Relaxed surfaces of BeBaCd2O4 (I-42m)

Miller indices refer to the conventional cell with roughly a = 5.5 Å, c = 7.0 Å. A slab's termination, or an adsorbate's site, needn't be the most stable one. Unless it was free, the lattice is the bulk crystal's, which may come from another functional.

A (110) slab (3 Ba, 3 Be, 6 Cd and 12 O atoms), relaxed in r2SCAN with the first 8 atoms held:
24
Lattice="5.2882 0 0 -0.5774 5.2566 0 0 0 26.2095" pbc="T T F"
Ba 0 0 11.838
O 4.014 2.374 11.838
Be 2.355 2.628 11.838
O 1.922 4.249 11.838
O 1.743 1.945 13.243
Cd 2.644 0 13.807
Cd -0.289 2.628 13.807
O 4.098 4.573 14.371
Ba 2.208 2.464 7.698
O 4.856 1.571 7.96
O 1.032 4.998 7.96
Be 0.149 0.167 8.307
O 4.058 4.528 9.315
Cd 4.955 2.613 9.864
Cd 2.057 5.211 9.864
O 1.776 1.982 10.364
Ba 2.419 2.699 15.732
Be 0.007 0.008 15.778
O 4.833 1.6 15.793
O 1.063 4.979 15.793
O 4.014 4.479 17.168
Cd 2.784 0.221 17.701
Cd -0.084 2.791 17.701
O 1.823 2.034 18.184

A (102) slab (7 Ba, 7 Be, 14 Cd and 28 O atoms), relaxed in r2SCAN:
56
Lattice="5.5694 0 0 0 13.1869 0 0 0 25.2301" pbc="T T F"
O 3.992 11.848 7.789
Ba 0.257 10.206 7.973
O 4.564 4.904 8.239
Cd 5.339 6.856 8.305
Cd 5.122 0.181 8.648
O 4.106 8.541 8.633
O 4.828 2.25 8.663
Be 5.387 3.689 8.665
O 1.713 6.905 9.246
Ba 2.431 1.719 9.501
Cd 2.847 5.092 9.518
O 1.059 3.832 9.577
Cd 2.979 11.226 9.593
Be 2.803 8.085 9.673
O 1.161 12.503 9.824
O 1.857 9.396 9.99
O 3.71 7.458 10.994
Cd 5.486 8.875 10.999
O 4.661 10.89 10.983
O 4.566 0.359 11.091
Cd 5.305 2.454 11.092
Be 0.097 12.172 11.138
Ba 0.138 5.698 11.319
O 3.696 3.905 11.383
O 1.724 2.036 12.074
Cd 2.836 0.053 12.394
O 0.984 12.018 12.5
Be 2.678 3.315 12.615
Ba 2.689 9.909 12.615
O 0.984 7.799 12.73
Cd 2.836 6.578 12.836
O 1.724 4.594 13.156
O 3.696 2.726 13.847
Ba 0.138 0.933 13.911
Cd 5.305 4.176 14.138
O 4.566 6.271 14.139
Be 0.097 7.645 14.092
O 4.661 8.927 14.247
Cd 5.486 10.942 14.231
O 3.71 12.359 14.236
O 1.857 10.421 15.241
O 1.161 7.314 15.406
Cd 2.979 8.591 15.637
Be 2.803 11.732 15.558
Cd 2.847 1.538 15.712
O 1.059 2.798 15.653
Ba 2.431 4.911 15.729
O 1.713 12.912 15.984
Be 5.387 2.941 16.565
O 4.828 4.38 16.567
Cd 5.122 6.449 16.582
O 4.106 11.276 16.597
Cd 5.339 12.961 16.925
O 4.564 1.726 16.991
Ba 0.257 9.611 17.257
O 3.992 7.969 17.441

A (101) slab (6 Ba, 6 Be, 12 Cd and 24 O atoms), relaxed in r2SCAN with the first 18 atoms held:
48
Lattice="5.2882 0 0 0.5774 9.4693 0 0 0 28.9168" pbc="T T F"
Cd 3.222 1.28 12.272
Cd 0.866 6.015 12.272
O 1.011 3.818 12.528
O 3.944 8.553 12.528
Ba 3.51 4.377 13.365
Ba 1.155 9.112 13.365
O 4.123 1.891 14.203
O 1.767 6.625 14.203
Cd 0.866 2.739 14.458
Cd 3.799 7.474 14.458
O 1.851 0.96 15.34
O 4.784 5.695 15.34
Be 3.51 1.101 15.551
Be 1.155 5.836 15.551
O 1.767 4.288 15.763
O 4.7 9.023 15.763
Cd 3.799 4.198 16.645
Cd 1.444 8.933 16.645
O 4.014 4.691 8.09
O 0.227 0.974 8.24
Cd 5.247 3.039 8.303
Ba 2.727 1.156 8.842
Ba 5.592 6.429 8.953
O 4.084 8.434 9.816
O 1.172 3.89 9.915
Cd 3.197 4.493 10.12
Cd 0.679 9.405 10.238
O 4.251 2.662 10.894
O 1.791 7.565 10.99
Be 0.604 2.95 11.181
Be 3.457 7.676 11.156
O 1.265 1.415 11.335
O 4.107 6.11 11.33
O 1.675 6.755 16.867
O 3.876 2.034 17.001
Ba 1.224 2.528 17.694
Ba 4.25 7.337 17.819
O 4.905 4.849 18.573
O 0.723 9.239 18.685
Cd 1.556 5.897 19.003
Cd 3.989 1.175 19.279
O 2.565 4.036 19.544
Be 4.114 4.027 19.621
Be 1.942 8.994 19.639
O 2.552 7.618 19.729
O 2.059 0.867 20.057
O 4.742 2.892 20.459
Cd 1.507 2.742 20.901

A (103) slab (10 Ba, 10 Be, 20 Cd and 40 O atoms), relaxed in r2SCAN with the first 30 atoms held:
80
Lattice="9.4869 0 0 -3.2696 10.6481 0 0 0 26.6368" pbc="T T F"
O 3.55 2.129 11.61
O 1.916 7.454 11.61
Cd 5.735 1.761 11.693
Cd 4.1 7.085 11.693
O 6.399 3.839 12.086
O 4.764 9.163 12.086
Ba -0.644 2.715 12.235
Ba -2.279 8.039 12.235
O 0.749 5.017 12.383
O -0.886 10.341 12.383
Cd 2.465 3.67 12.777
Cd 0.83 8.994 12.777
O 4.066 5.201 12.86
O 2.431 10.525 12.86
Be 5.574 4.624 13.318
Be 3.939 9.948 13.318
O 8.133 0.624 13.777
O 6.498 5.948 13.777
Cd 0.83 0.255 13.86
Cd -0.805 5.579 13.86
O 1.494 2.333 14.254
O -0.141 7.657 14.254
Ba 3.939 1.209 14.402
Ba 2.304 6.533 14.402
O 5.332 3.511 14.55
O 3.697 8.835 14.55
Cd 7.047 2.164 14.944
Cd 5.413 7.488 14.944
O -0.839 3.695 15.027
O -2.473 9.019 15.027
Ba 1.339 0.301 7.961
O 2.383 2.462 7.956
O 0.957 8.41 8.01
Cd 2.09 6.755 8.512
Cd 4.144 1.608 8.822
O 5.82 2.805 8.859
O 4.048 7.665 9.065
Cd -0.674 8.311 9.333
O 6.597 8.868 9.29
Be 7.2 2.407 9.389
Cd 1.029 3.346 9.351
Be 5.542 7.685 9.412
O 8.367 3.414 9.516
O -0.03 10.592 9.825
Ba 2.54 9.543 9.947
O 1.823 5.263 9.983
Ba 4.351 4.491 10.064
O 7.28 1.067 10.182
O 5.918 6.522 10.387
Cd 7.581 5.151 10.475
O 1.062 1.343 10.635
Cd 5.74 10.48 10.695
O -0.484 6.744 10.807
Be 2.555 0.781 11.142
Be 0.994 6.131 11.201
Be 0.694 3.127 15.439
Be -0.939 8.461 15.492
O 1.614 4.453 15.802
Cd 2.048 9.285 15.873
O -0.042 9.765 16.024
O 5.957 0.645 16.239
Cd 3.709 4.015 16.164
O 4.387 6.104 16.417
Ba 5.116 10.587 16.636
O 0.541 1.991 16.698
Ba 6.852 5.028 16.664
O -1.081 7.353 16.776
Be 5.566 1.815 17.195
Cd 0.707 5.794 17.23
O 2.192 7.471 17.232
Cd 2.3 0.875 17.342
O 4.051 2.176 17.251
Be 3.749 7.244 17.271
O 6.812 2.632 17.57
Cd 6.749 8.221 17.804
O 4.683 8.337 17.804
Cd -0.589 3.048 18.144
O -0.671 5.058 18.624
Ba 0.307 8.693 18.634
O -1.753 9.962 18.606
